Relaxed structures: amorphous SiO2/HfO2 with an oxide layer of 50% Ba and 50% Lu

Each slab has the added oxide between SiO2 below and HfO2 above. Learned potentials melted, quenched and relaxed it. DFT then relaxed only its middle, for up to 12 steps.

A slab (Ba4Hf24Lu4O106Si24), relaxed in r2SCAN:
162
Lattice="10.5 0 0 0 10.5 0 0 0 30" pbc="T T F"
O 0.8 4.905 5.481
O 2.121 7.28 5.465
O 0.813 2.128 5.827
O 10.127 7.461 5.836
O 3.674 9.359 5.771
O 4.831 1.484 5.875
O 3.021 3.514 5.942
Si 0.868 6.426 6.049
O 6.137 9.443 6.106
Si 1.425 3.586 6.23
O 0.05 10.174 6.239
Si 4.831 10.38 6.349
Si 3.241 7.932 6.437
Si 4.372 2.923 6.631
O 5.405 4.219 6.615
O 4.287 6.705 6.622
Si 9.913 8.779 6.79
O 6.742 6.724 6.858
Si 0.687 0.964 6.977
O 8.355 8.876 7.02
Si 6.857 8.357 7.102
Si 5.452 5.758 7.228
O 2.126 0.716 7.719
O 1.055 6.288 7.668
O 1.073 3.748 7.805
O 4.603 10.493 7.941
O 2.691 8.242 7.955
O 10.264 1.556 8.2
O 4.023 2.496 8.174
O 0.096 8.623 8.252
Si 3.498 0.993 8.572
Si 1.317 7.613 8.558
O 6.269 8.581 8.588
O 5.309 5.519 8.835
Si 0.381 2.865 8.959
O 9.643 3.679 9.631
O 1.464 2.593 10.138
O 1.32 7.446 10.141
O 3.598 0.735 10.17
Si 6.521 8.407 10.178
Si 4.933 5.805 10.364
O 8.025 8.119 10.701
O 3.399 6.169 10.755
O 5.73 7.129 10.792
O 5.835 9.753 10.761
O 3.407 8.805 11.067
Si 4.308 10.124 11.126
Si 9.319 4.102 11.164
O 5.237 4.466 11.208
O 8.58 5.523 11.232
Si 2.535 7.461 11.195
Si 1.497 3.006 11.724
O 8.405 2.953 11.854
Si 8.385 7.031 11.904
O 0.262 4.054 11.967
O 2.877 3.704 12.154
O 9.9 7.318 12.421
Si 4.416 4.006 12.534
O 1.336 1.648 12.572
O 4.426 0.148 12.669
O 1.975 7.443 12.706
O 0.474 9.665 12.801
O 7.031 0.948 12.879
O 5.097 2.637 13.107
Si 8.144 2.106 13.204
O 7.407 7.028 13.153
Si 0.544 8.094 13.255
Si 5.517 1.096 13.42
Si 0.494 0.62 13.509
O 9.489 1.282 13.658
O 4.71 5.008 13.748
O 7.677 3.049 14.439
Ba 5.144 7.41 14.555
O 0.392 7.8 14.804
O 1.114 0.524 14.971
O 5.453 0.941 15.016
Ba 9.11 5.833 14.957
Lu 5.653 3.74 15.244
O 3.655 3.164 15.63
Lu 3.016 1.143 15.848
O 0.22 4.283 15.933
O 3.919 9.513 16.015
O 6.577 5.516 16.113
Ba 9.508 2.078 16.324
Lu 2.103 4.143 16.697
O 6.493 8.305 16.793
Hf 5.675 10.197 16.825
Ba 1.661 8.392 16.917
O 3.387 6.236 16.957
O 7.223 1.006 17.335
O 1.586 2.01 17.261
O 4.317 1.105 17.527
Hf 6.782 6.552 17.801
O 8.689 6.331 18.393
O 10.031 9.821 18.522
O 5.646 5.042 18.713
O 2.431 4.592 18.767
Hf 3.836 6.056 18.859
Lu 0.763 1.152 19.05
O 7.708 3.389 19.026
O 2.315 10.074 18.978
O 5.725 10.152 18.997
Hf 7.123 1.39 19.307
O 5.442 7.455 19.267
Hf 3.909 0.83 19.414
O 0.297 3.118 19.728
O 2.636 7.386 19.679
O 9.111 1.3 19.803
O 5.287 2.267 19.796
O 2.564 2.051 20.213
Hf 9.224 6.541 20.284
Hf 9.29 9.682 20.317
O 7.874 8.034 20.413
Hf 1.958 3.913 20.517
Hf 5.967 4 20.47
O 0.095 7.992 20.489
Hf 5.943 8.887 20.549
Hf 8.983 3.308 20.608
Hf 1.984 8.933 20.604
O 4.003 4.922 20.921
O 7.334 10.393 20.945
O 0.232 5.218 21.03
O 7.712 5.206 20.998
O 4.003 9.921 21.001
O 0.553 10.474 21.07
O 7.305 2.528 21.281
O 2.204 3.912 22.666
O 5.702 3.913 22.668
O 9.203 3.908 22.67
O 2.204 9.16 22.682
O 5.702 9.161 22.682
O 9.203 9.157 22.68
O 2.204 1.186 22.869
O 5.707 1.186 22.871
O 9.204 1.18 22.874
O 2.203 6.438 22.866
O 5.709 6.438 22.871
O 9.206 6.436 22.867
Hf 0.456 0.071 23.165
Hf 3.954 0.073 23.165
Hf 7.453 0.071 23.167
Hf 0.454 5.323 23.152
Hf 3.955 5.326 23.152
Hf 7.456 5.324 23.155
Hf 2.205 2.662 24.251
Hf 5.705 2.661 24.252
Hf 9.205 2.657 24.253
Hf 2.205 7.904 24.261
Hf 5.707 7.907 24.263
Hf 9.206 7.904 24.261
O 0.457 3.952 24.622
O 3.951 3.954 24.622
O 7.451 3.95 24.624
O 0.455 9.199 24.637
O 3.953 9.199 24.637
O 7.45 9.198 24.638
O 0.455 1.513 24.683
O 3.955 1.515 24.682
O 7.455 1.512 24.687
O 0.454 6.758 24.682
O 3.955 6.759 24.681
O 7.46 6.757 24.685

A slab (Ba4Hf24Lu4O106Si24), relaxed in r2SCAN:
162
Lattice="10.5 0 0 0 10.5 0 0 0 29" pbc="T T F"
O 8.537 1.519 5.014
O 7.318 6.586 5.117
O 7.627 9.33 5.051
O 9.685 7.836 5.247
O 8.149 4.062 5.289
O 0.241 3.421 5.357
O 1.026 5.926 5.521
Si 7.677 0.293 5.745
Si 9.214 2.897 5.674
O 5.529 4.662 5.661
Si 8.112 7.9 5.681
O 2.837 4.144 5.909
Si 7.079 5.138 5.851
Si 0.442 7.311 6.099
O 6.146 0.677 6.179
Si 1.261 4.443 6.158
O 1.574 8.473 6.365
Si 4.309 4.074 6.587
O 4.557 2.524 6.899
O 8.451 0.153 7.163
O 9.367 2.627 7.271
O 7.882 7.853 7.302
O 7.405 5.312 7.443
Si 5.653 1.527 7.498
O 10.353 6.924 7.55
O 3.285 7.091 7.663
Si 2.449 8.462 7.749
O 0.984 4.418 7.778
Si 8.473 1.536 8.031
O 4.376 4.827 8.022
O 7.002 2.208 8.101
O 3.362 9.729 8.097
Si 7.291 6.694 8.291
O 5.745 7.101 8.439
Si 4.351 6.326 8.598
O 5.164 0.743 8.805
Si 0.073 7.56 9.003
O 1.492 8.361 9.054
O 9.605 8.806 9.202
Si 0.538 4.689 9.328
O 8.896 0.888 9.471
Si 4.024 10.333 9.494
O 8.08 6.562 9.641
O 9.867 3.726 9.801
O 0.265 6.218 9.889
Ba 0.84 1.53 10.067
O 3.947 6.388 10.149
O 7.221 9.364 10.057
Si 8.753 9.814 10.074
O 1.853 4.247 10.238
O 3.094 0.678 10.47
O 4.691 9.232 10.529
Ba 8.284 4.971 11.326
Si 6.168 9.082 11.263
O 9.435 9.907 11.513
Si 1.947 4.406 11.853
O 6.154 7.627 11.949
Lu 4.155 6.952 12.147
O 1.754 2.802 12.323
O 6.415 10.316 12.328
O 3.237 5.025 12.49
O 0.567 5.152 12.462
O 9.72 1.971 12.633
Lu 8.377 0.281 13.07
Ba 4.004 0.818 13.114
Si 0.58 2.31 13.372
O 3.921 8.826 13.67
O 8.985 5.303 14.045
Si 0.137 5.199 14.052
O 1.242 1.242 14.357
O 0.45 3.596 14.435
O 4.339 6.462 14.57
O 7.695 1.465 14.842
O 0.977 6.212 14.945
O 9.086 9.856 14.909
Si 4.496 8.033 14.967
O 6.861 3.963 15.37
Si 8.147 4.941 15.464
O 6.002 8.403 15.515
O 4.816 1.328 15.849
Si 8.592 0.548 15.866
Ba 1.104 9.464 15.868
O 7.572 6.339 15.999
Lu 2.812 5.916 16.064
Hf 6.4 2.251 16.322
Hf 1.089 2.611 16.268
O 3.502 8.195 16.27
O 9.328 4.321 16.368
O 9.914 1.248 16.534
O 2.423 3.958 16.494
O 2.287 1.175 16.701
Si 6.866 7.624 16.663
O 7.65 0.738 17.206
O 8.073 8.498 17.277
Hf 3.861 0.986 17.872
O 5.823 7.162 17.893
O 5.42 2.476 18.132
O 2.92 6.472 18.167
O 2.567 9.721 18.198
O 0.401 2.85 18.273
O 0.229 6.6 18.333
O 5.153 9.943 18.278
Lu 9.584 4.705 18.425
Hf 3.884 8.199 18.467
O 10.262 9.86 18.464
Hf 9.354 1.323 18.644
O 8.169 3.098 18.769
Hf 9.27 7.982 18.839
O 8.189 6.146 19.001
O 2.676 1.393 19.529
Hf 6.489 2.756 19.838
Hf 1.636 6.328 19.839
Hf 6.489 6.55 19.847
Hf 1.353 9.883 19.841
O 7.803 0.888 19.863
Hf 6.418 9.952 19.89
Hf 1.583 3.014 19.996
O 2.675 4.599 20.006
O 2.568 8.155 20.093
O 7.708 8.37 20.055
O 5.799 4.665 20.221
O 0.11 1.185 20.325
O 5.173 8.135 20.276
O 5.31 1.15 20.411
O 0.12 4.652 20.352
O 0.074 8.223 20.413
O 1.247 2.912 22.014
O 6.494 2.917 21.993
O 1.245 6.417 22.016
O 6.492 6.421 21.995
O 1.246 9.919 22.015
O 6.492 9.928 21.991
O 3.965 2.919 22.197
O 9.219 2.914 22.201
O 3.963 6.421 22.193
O 9.22 6.417 22.203
O 3.963 9.92 22.195
O 9.219 9.916 22.199
Hf 5.082 1.17 22.476
Hf 10.337 1.165 22.496
Hf 5.081 4.67 22.476
Hf 10.334 4.665 22.498
Hf 5.08 8.172 22.474
Hf 10.335 8.168 22.498
Hf 2.501 2.916 23.595
Hf 7.742 2.915 23.582
Hf 2.502 6.418 23.596
Hf 7.743 6.418 23.582
Hf 2.501 9.918 23.596
Hf 7.743 9.919 23.58
O 6.449 4.672 23.95
O 6.45 8.177 23.945
O 1.206 1.169 23.973
O 3.651 1.167 24.013
O 6.45 1.174 23.952
O 8.892 1.164 24.014
O 1.205 4.667 23.972
O 3.649 4.669 24.011
O 8.889 4.665 24.014
O 1.206 8.169 23.973
O 3.65 8.168 24.012
O 8.89 8.168 24.015

A slab (Ba4Hf24Lu4O106Si24), relaxed in r2SCAN:
162
Lattice="10.5 0 0 0 10.5 0 0 0 29" pbc="T T F"
O 0.289 7.352 5.109
O 8.168 8.371 5.108
O 5.524 9.154 5.239
O 7.539 0.433 5.268
O 8.546 5.795 5.317
O 2.95 8.216 5.314
O 7.878 3.098 5.643
Si 9.219 7.242 5.642
Si 7.068 9.426 5.709
O 3.415 0.221 5.97
O 9.895 1.526 6.036
O 10.325 4.081 6.014
Si 1.636 7.568 6.035
Si 4.06 9.236 5.968
Si 8.265 1.59 6.144
Si 8.732 4.411 6.136
O 1.94 2.366 6.163
Si 0.412 2.685 6.579
O 2.099 6.208 6.808
Si 2.875 1.327 7.013
O 1.203 8.597 7.225
O 9.375 7.399 7.259
O 7.112 9.356 7.341
O 4.313 8.902 7.52
O 7.849 1.303 7.723
O 4.19 2.051 7.659
O 8.316 4.594 7.679
Si 10.303 8.498 8.023
O 9.588 9.929 7.973
O 1.874 0.763 8.203
O 0.317 2.795 8.208
O 5.764 4.244 8.209
O 3.12 4.274 8.233
Si 2.657 5.803 8.283
Si 8.041 10.284 8.309
Si 4.426 3.384 8.562
O 3.954 6.67 8.739
Si 7.187 4.681 8.846
Si 0.665 1.452 9.007
Si 4.381 8.233 8.998
O 1.288 5.773 9.124
O 7.173 6.215 9.375
O 0.164 8.079 9.56
O 5.752 8.201 9.865
O 7.819 10.288 9.865
O 4.416 2.807 10.059
O 7.393 3.774 10.182
Si 0.401 6.559 10.186
O 3.626 9.069 10.236
O 10.497 1.018 10.287
O 9.436 6.002 10.422
Si 7.958 6.612 10.749
O 8.115 8.13 11.267
Si 5.014 8.751 11.293
O 2.738 4.22 11.366
Si 7.721 9.742 11.407
Si 4.052 3.308 11.559
O 1.258 6.517 11.554
Si 6.999 4.12 11.758
O 6.136 9.883 11.767
Ba 1.197 9.43 11.859
O 5.389 4.092 12.045
O 7.388 5.718 11.981
Si 1.631 5.017 12.283
O 1.339 1.548 12.417
O 8.725 10.456 12.433
Lu 9.831 2.292 12.484
O 0.239 4.283 12.465
O 4.586 7.883 12.504
O 3.883 2.086 12.59
O 7.798 3.183 12.729
Si 2.572 1.453 13.423
O 2.447 5.356 13.584
O 2.712 10.356 13.706
O 0.291 8.75 14.201
O 9.848 1.913 14.491
Ba 9.417 5.882 14.541
O 2.528 2.302 14.781
Lu 9.381 10.319 14.762
Ba 5.597 3.117 15.04
Ba 5.372 7.747 15.019
Si 2.439 5.713 15.184
O 2.576 7.328 15.201
Hf 2.041 9.218 15.365
O 1.005 5.124 15.734
O 3.865 5.13 15.695
O 7.334 5.122 15.664
O 7.553 10.018 15.782
O 0.647 0.126 16.004
O 3.986 9.703 15.954
Lu 0.877 2.373 16.067
O 9.464 3.768 17.415
O 5.794 3.67 17.495
O 2.046 9.059 17.534
O 2.066 3.679 17.575
Hf 7.49 5.032 17.638
O 9.257 6.324 17.587
O 5.815 6.401 17.599
O 5.72 0.858 17.668
O 2.192 1.146 17.7
O 9.322 1.149 17.662
O 9.345 9.099 17.684
Hf 7.652 10.398 17.733
O 2.195 6.319 17.779
Hf 3.868 10.4 17.821
Lu 3.992 4.997 17.89
Hf 0.514 5.064 17.982
Hf 0.448 10.263 18.137
O 4.154 8.766 18.942
O 7.212 8.829 18.912
Hf 9.225 7.644 19.146
Hf 5.787 2.386 19.152
Hf 9.249 2.536 19.192
O 7.537 3.612 19.242
Hf 2.264 7.679 19.182
Hf 2.272 2.496 19.273
Hf 5.756 7.495 19.271
O 4.031 3.5 19.416
O 0.484 3.641 19.509
O 0.521 8.795 19.536
O 7.528 1.086 19.604
O 0.421 6.323 19.636
O 7.535 6.338 19.634
O 3.955 1.008 19.652
O 0.495 1.087 19.69
O 3.995 6.345 19.699
O 2.246 2.216 21.33
O 5.742 2.213 21.329
O 9.246 2.211 21.329
O 2.238 7.465 21.325
O 5.745 7.462 21.327
O 9.248 7.462 21.327
O 2.244 4.938 21.52
O 5.746 4.937 21.52
O 9.245 4.933 21.516
O 2.245 10.19 21.521
O 5.745 10.186 21.519
O 9.245 10.186 21.518
Hf 0.496 0.806 21.812
Hf 3.996 0.807 21.813
Hf 7.496 0.804 21.811
Hf 0.494 6.056 21.809
Hf 3.995 6.054 21.808
Hf 7.497 6.053 21.809
Hf 2.244 3.471 22.913
Hf 5.745 3.469 22.912
Hf 9.245 3.469 22.911
Hf 2.243 8.719 22.909
Hf 5.744 8.719 22.908
Hf 9.245 8.718 22.91
O 0.495 2.179 23.284
O 3.996 2.179 23.285
O 7.494 2.178 23.281
O 0.493 4.62 23.338
O 3.994 4.621 23.338
O 7.496 4.62 23.339
O 0.494 7.427 23.282
O 3.991 7.429 23.276
O 7.497 7.427 23.279
O 0.494 9.87 23.339
O 3.995 9.869 23.338
O 7.494 9.868 23.338

A slab (Ba4Hf24Lu4O106Si24), relaxed in r2SCAN:
162
Lattice="10.5 0 0 0 10.5 0 0 0 29" pbc="T T F"
O 8.62 4.161 5.046
O 5.714 4.137 5.238
O 0.747 5.16 5.204
O 2.702 7.331 5.331
O 5.277 7.773 5.518
O 3.892 2.138 5.666
Si 7.195 4.681 5.716
O 7.341 6.293 5.655
O 3.81 9.864 5.843
Si 10.064 4.243 5.866
Si 2.022 5.938 5.921
O 3.202 4.806 5.954
Si 4.367 3.67 6.089
Si 3.845 8.242 6.086
O 0.061 2.708 6.215
O 7.486 8.92 6.304
Si 6.628 7.547 6.372
O 9.301 0.423 6.484
Si 3.911 0.792 6.624
Si 8.727 9.537 7.135
O 9.757 8.275 7.217
Si 9.943 1.676 7.339
O 7.202 4.192 7.254
O 9.688 4.899 7.317
O 1.394 6.51 7.303
O 2.667 0.768 7.635
O 5.21 1.019 7.62
O 4.679 3.568 7.678
O 3.847 7.892 7.69
O 6.277 7.185 7.939
Si 0.535 7.675 8.024
Si 8.517 4.153 8.174
O 8.979 2.593 8.291
O 1.433 8.998 8.268
O 0.371 0.977 8.47
Si 5.148 2.332 8.607
O 8.257 10.079 8.586
Si 1.675 0.043 8.672
Si 4.896 7.31 8.796
O 6.675 1.996 9.273
Si 7.91 0.979 9.351
O 0.047 7.073 9.432
O 4.355 5.937 9.508
O 8.311 4.658 9.654
O 4.222 2.402 9.898
O 5.21 8.387 9.906
O 2.193 0.1 10.148
O 8.321 7.043 10.78
Si 9.873 7.583 10.828
O 9.891 9.225 10.763
O 8.369 0.865 10.871
Si 7.885 5.508 11.014
Si 4.704 5.682 11.078
O 6.284 5.272 11.15
Si 3.635 2.755 11.384
O 2.031 2.596 11.511
Ba 3.779 9.368 11.55
O 3.936 4.347 11.663
Si 9.431 10.372 11.791
O 0.133 7.05 12.106
O 0.063 0.925 12.215
O 4.287 6.776 12.16
O 8.541 4.827 12.3
O 4.409 1.875 12.482
Si 1.087 2.09 12.733
Ba 7.053 2.57 12.825
O 8.662 9.729 13.028
O 0.257 3.34 13.321
Lu 10.358 5.441 13.45
O 5.025 10.234 13.891
O 1.951 1.469 13.953
Lu 3.693 6.078 14.058
O 1.72 6.163 14.229
Lu 3.998 1.475 14.536
O 8.058 1.297 14.674
O 5.395 3.196 14.811
O 4.301 7.864 14.994
Hf 8.221 9.898 15.01
O 8.15 7.643 15.052
Si 4.867 9.348 15.28
Ba 1.4 8.449 15.371
O 9.409 5.322 15.46
Ba 10.125 2.423 15.756
O 6.696 5.334 15.937
Si 8.16 6.285 15.863
O 3.553 10.19 15.939
O 9.997 10.151 15.907
Si 5.386 4.246 16.009
O 3.909 4.96 15.981
O 6.341 9.678 15.988
O 1.615 1.285 17.543
O 5.515 3.671 17.525
O 8.355 6.504 17.516
O 8.331 1.063 17.644
O 1.408 6.529 17.633
O 4.875 1.159 17.688
O 1.331 3.987 17.668
O 8.381 9.13 17.844
O 1.381 9.219 17.838
O 8.528 4.031 17.86
Hf 3.046 5.336 17.987
O 4.964 6.177 18.041
O 4.864 9.081 17.986
Hf 10.048 10.367 18.022
Hf 3.176 0 18.092
Hf 10.21 5.186 18.144
Hf 6.588 10.402 18.09
Hf 6.786 5.206 18.301
Hf 1.483 2.547 19.22
Hf 4.963 2.487 19.294
Lu 8.427 2.47 19.333
Hf 1.408 7.866 19.346
O 10.316 1.381 19.368
Hf 4.903 7.729 19.407
Hf 8.416 7.878 19.393
O 3.261 3.965 19.498
O 3.07 6.68 19.538
O 10.114 6.687 19.484
O 6.565 1.325 19.571
O 3.211 1.419 19.615
O 6.798 6.67 19.669
O 6.581 3.94 19.823
O 10.338 4.005 19.774
O 3.095 9.194 19.805
O 6.693 9.185 19.801
O 10.133 9.2 19.784
O 1.426 2.814 21.464
O 4.925 2.819 21.462
O 8.433 2.814 21.464
O 1.429 8.063 21.472
O 4.928 8.068 21.47
O 8.437 8.063 21.473
O 1.425 0.091 21.667
O 4.926 0.093 21.661
O 8.429 0.089 21.666
O 1.427 5.342 21.665
O 4.929 5.346 21.657
O 8.43 5.342 21.661
Hf 3.178 4.231 21.945
Hf 6.678 4.232 21.945
Hf 10.179 4.229 21.95
Hf 3.175 9.48 21.954
Hf 6.677 9.48 21.954
Hf 10.179 9.477 21.958
Hf 4.926 1.569 23.046
Hf 1.426 1.569 23.052
Hf 8.427 1.566 23.05
Hf 1.429 6.814 23.056
Hf 4.93 6.815 23.052
Hf 8.432 6.813 23.055
O 3.175 2.864 23.42
O 6.675 2.863 23.416
O 10.176 2.862 23.425
O 3.177 8.111 23.428
O 6.68 8.111 23.425
O 10.182 8.11 23.435
O 3.177 0.423 23.476
O 6.675 0.423 23.474
O 10.175 0.421 23.48
O 3.182 5.669 23.474
O 6.679 5.669 23.473
O 10.178 5.667 23.478

A slab (Ba4Hf24Lu4O106Si24), relaxed in r2SCAN:
162
Lattice="10.5 0 0 0 10.5 0 0 0 29" pbc="T T F"
O 6.755 5.609 5.072
O 3.919 6.022 5.063
O 9.316 6.219 5.08
O 10.026 8.776 5.079
O 8.464 3.611 5.247
O 1.366 6.71 5.245
O 8.96 0.891 5.461
Si 8.218 5.173 5.646
Si 10.4 7.28 5.647
Si 5.292 5.45 5.746
O 2.693 2.35 5.759
O 5.055 3.831 5.814
O 0.951 0.298 5.927
Si 9.948 10.167 5.929
Si 2.692 6.386 6.097
Si 8.991 2.382 6.166
Si 4.161 2.634 6.431
O 0.071 2.704 6.438
O 4.995 1.237 6.454
Si 1.38 1.749 6.525
O 3.12 7.67 6.991
O 5.401 6.365 7.113
O 5.299 9.043 7.065
O 2.547 5.173 7.19
O 8.339 5.241 7.265
O 10.437 7.407 7.278
O 9.418 9.768 7.427
O 8.08 2.36 7.52
Si 5.199 0.071 7.58
Si 4.609 7.704 7.648
O 3.86 3.095 7.953
O 1.715 1.569 8.088
O 6.625 0.3 8.288
Si 9.597 8.398 8.277
Si 3.162 4.442 8.518
O 8.208 7.57 8.546
O 3.906 0.121 8.558
Si 7.382 1.639 8.737
Si 8.342 5.941 8.706
Si 2.742 1 9.311
O 4.471 7.819 9.266
O 6.215 2.533 9.371
O 1.875 4.048 9.438
O 4.02 5.393 9.476
O 9.774 5.921 9.534
O 7.207 5.276 9.647
O 8.607 1.351 9.742
O 10.342 8.492 9.686
O 1.938 7.005 10.051
O 3.72 2.003 10.243
Si 3.545 6.786 10.229
O 1.835 0.182 10.333
Si 0.336 6.787 10.522
Si 5.249 2.304 10.69
O 0.118 2.769 10.813
Si 1.262 3.916 10.918
Si 9.145 2.198 11.024
Si 7.003 4.586 11.144
Ba 6.447 8.142 11.22
O 8.148 3.423 11.38
O 5.551 3.796 11.371
O 0.644 5.331 11.47
Lu 0.288 9.873 11.451
O 5.885 1.124 11.599
O 4.167 6.945 11.681
O 10.44 7.613 11.903
O 2.354 3.503 12.018
O 9.145 0.978 12.109
O 7.022 5.797 12.176
Lu 7.252 0.938 13.146
O 0.655 9.884 13.439
Lu 0.291 6.186 13.624
O 6.857 9.337 13.62
Si 2.363 3.421 13.657
Ba 4.998 5.358 13.69
O 1.494 2.057 13.979
O 7.041 2.708 14.191
O 3.874 3.211 14.155
O 1.84 4.873 14.181
O 9.275 5.114 14.541
Si 0.389 9.303 14.891
O 0.99 7.799 15.006
O 9.684 1.908 15.264
Hf 8.477 3.481 15.256
O 9.318 9.213 15.325
Si 0.77 1.69 15.407
Hf 7.413 8.824 15.45
O 1.069 0.054 15.878
Ba 4.124 1.535 15.956
O 1.558 2.675 16.389
O 6.828 7.173 16.37
O 6.513 10.251 16.405
O 7.56 3.591 16.952
Ba 1.695 6.428 17.166
O 3.112 4.432 17.973
O 2.761 1.35 18.212
O 5.336 1.536 18.245
O 0.241 4.641 18.166
O 0.273 8.411 18.186
O 5.168 8.458 18.242
O 0.084 1.564 18.313
Hf 1.608 3.112 18.44
O 5.78 4.976 18.447
Hf 6.61 6.866 18.396
Lu 1.228 10.296 18.403
Hf 6.437 10.194 18.451
Hf 6.732 3.069 18.661
O 7.779 8.758 18.835
O 7.763 1.132 18.925
O 8.417 6.372 19.134
O 3.064 6.661 19.531
Hf 4.095 4.866 19.695
Hf 9.573 8.217 19.697
Hf 3.985 1.384 19.841
O 8.295 3.434 19.83
Hf 9.691 4.946 19.8
O 2.859 9.936 19.814
Hf 9.431 1.613 19.883
Hf 4.05 8.313 19.928
O 2.924 3.128 20.098
O 10.341 10.171 20.203
O 5.44 3.123 20.305
O 0.296 3.165 20.329
O 5.574 6.79 20.295
O 5.44 10.219 20.277
O 0.188 6.648 20.367
O 4.279 1.415 21.964
O 9.529 1.42 21.962
O 4.282 4.916 21.965
O 9.532 4.921 21.963
O 4.284 8.421 21.967
O 9.536 8.414 21.965
O 1.554 1.415 22.158
O 6.803 1.416 22.161
O 1.557 4.916 22.16
O 6.807 4.917 22.159
O 1.562 8.415 22.158
O 6.809 8.414 22.16
Hf 0.44 3.166 22.445
Hf 5.689 3.167 22.448
Hf 0.442 6.666 22.449
Hf 5.693 6.665 22.449
Hf 0.442 10.164 22.445
Hf 5.69 10.164 22.449
Hf 3.025 1.414 23.547
Hf 8.274 1.416 23.546
Hf 3.025 4.913 23.548
Hf 8.277 4.916 23.548
Hf 3.028 8.414 23.55
Hf 8.279 8.415 23.549
O 4.316 3.165 23.917
O 9.567 3.168 23.914
O 4.319 6.663 23.918
O 9.57 6.665 23.92
O 4.319 10.166 23.922
O 9.569 10.168 23.913
O 1.876 3.163 23.974
O 7.126 3.167 23.976
O 1.878 6.666 23.978
O 7.129 6.665 23.977
O 1.877 10.164 23.974
O 7.128 10.164 23.975

A slab (Ba4Hf24Lu4O106Si24), relaxed in r2SCAN:
162
Lattice="10.5 0 0 0 10.5 0 0 0 29" pbc="T T F"
O 10.09 9.16 5.047
O 9.346 1.275 5.131
O 10.116 6.56 5.116
O 9.196 4.045 5.262
O 2.081 8.043 5.356
Si 0.441 7.893 5.628
O 7.469 5.895 5.797
Si 9.2 10.285 5.822
Si 9.087 5.543 5.907
O 4.703 9.292 5.946
O 7.614 9.796 5.919
O 5.853 1.203 6.113
Si 9.341 2.633 6.051
O 4.55 5.86 6.103
Si 3.198 8.731 6.428
Si 6.062 10.117 6.458
O 5.995 3.833 6.574
Si 6.083 5.442 6.57
O 8.076 2.392 7.031
O 0.166 2.857 6.954
O 2.293 9.936 7.022
Si 6.465 2.39 7.056
O 10.027 10.475 7.228
Si 3.392 6.002 7.304
O 0.282 7.858 7.269
O 1.754 5.787 7.371
O 9.614 5.577 7.484
O 3.493 7.612 7.581
Si 1.002 10.329 7.922
O 6.267 6.156 8.013
Si 0.398 6.431 8.08
O 6.15 9.936 8.075
O 3.85 4.76 8.274
O 1.461 1.271 8.503
Si 0.568 2.601 8.496
O 6.029 2.026 8.574
O 1.484 3.716 9.149
O 8.119 7.909 9.102
Si 6.266 0.57 9.24
O 9.734 2.37 9.322
Si 6.943 6.894 9.33
O 0.96 9.465 9.402
Si 3.003 4.25 9.615
O 0.39 6.591 9.618
O 7.721 0.694 9.978
O 5.791 7.736 10.247
O 3.329 8.581 10.206
O 5.224 10.457 10.319
O 3.73 3.132 10.424
O 7.453 5.712 10.391
Si 8.818 1.825 10.537
O 2.41 5.439 10.61
Si 1.829 8.887 10.678
Si 4.825 8.922 10.744
O 8.036 3.179 10.966
Si 0.922 5.952 11.094
Ba 9.048 9.053 11.053
Si 8.384 4.728 11.25
O 9.973 5.069 11.226
Ba 1.979 1.787 11.459
O 1.107 7.623 11.53
O 9.714 1.048 11.58
O 1.823 9.827 11.986
O 4.78 9.076 12.365
O 1.19 5.641 12.824
O 7.956 4.864 12.851
O 7.013 2.315 13.632
Lu 1.486 8.422 13.667
O 3.677 0.775 13.817
O 1.835 3.023 13.782
Si 4.569 9.902 13.759
Si 7.29 3.879 13.982
Si 1.598 4.6 13.963
O 9.948 8.701 14.086
O 6.076 10.339 14.25
O 5.936 4.688 14.404
O 2.9 5.251 14.726
O 3.851 8.789 14.711
Si 6.873 1.155 14.796
Ba 8.808 6.615 14.987
O 1.619 10.095 15.065
Hf 2.335 1.512 15.21
O 8.289 3.978 15.242
O 0.506 4.835 15.2
O 8.261 0.688 15.429
Hf 4.587 4.66 15.802
O 1.335 7.518 15.826
Lu 10.021 10.106 15.757
O 0.427 1.693 15.894
O 6.012 1.899 15.989
O 3.414 3.106 16.315
Lu 9.888 3.396 16.464
Hf 1.823 5.806 16.538
Lu 2.891 9.088 16.58
O 3.766 6.212 16.868
O 2.849 0.743 17.131
O 8.781 8.669 17.194
O 5.717 4.455 17.457
O 9.515 5.691 17.558
Hf 6.396 2.63 17.754
O 1.28 3.935 17.758
O 0.923 9.275 17.752
O 5.089 9.332 17.762
O 8.387 3.087 17.996
Hf 2.931 2.549 18.298
Hf 7.027 9.072 18.276
Hf 10.187 7.691 18.392
O 1.538 6.596 18.469
O 7.326 0.702 18.669
O 4.828 1.895 18.758
O 7.252 6.992 18.808
O 10.288 1.233 19.177
Hf 8.278 5.26 19.246
Ba 4.616 6.419 19.302
Hf 0.951 4.961 19.518
Hf 1.126 10.323 19.465
Hf 4.49 10.447 19.491
O 2.668 1.151 19.703
Hf 8.569 1.932 19.697
O 2.804 4.017 19.847
O 6.932 3.641 19.89
O 9.873 6.341 19.933
O 10.088 8.993 19.947
O 3.014 9.121 19.866
O 9.823 3.757 19.994
O 6.184 9.214 20.039
O 1.194 5.139 21.602
O 4.71 5.136 21.604
O 8.198 5.142 21.605
O 1.199 10.392 21.605
O 4.711 10.386 21.61
O 8.211 10.391 21.607
O 1.2 2.616 21.796
O 4.702 2.61 21.794
O 8.2 2.615 21.798
O 1.205 7.866 21.792
O 4.707 7.863 21.797
O 8.206 7.864 21.802
Hf 2.951 3.729 22.084
Hf 6.451 3.733 22.088
Hf 9.949 3.734 22.086
Hf 2.956 8.982 22.089
Hf 6.458 8.982 22.091
Hf 9.955 8.986 22.089
Hf 1.2 1.149 23.188
Hf 4.703 1.148 23.189
Hf 8.203 1.148 23.189
Hf 1.202 6.399 23.183
Hf 4.705 6.396 23.186
Hf 8.204 6.396 23.19
O 2.952 5.106 23.548
O 2.952 2.298 23.614
O 6.449 2.299 23.618
O 9.95 2.3 23.616
O 6.453 5.107 23.562
O 9.949 5.108 23.558
O 2.953 7.546 23.614
O 6.453 7.548 23.619
O 9.958 7.549 23.616
O 2.953 10.357 23.556
O 6.459 10.358 23.56
O 9.956 10.358 23.563
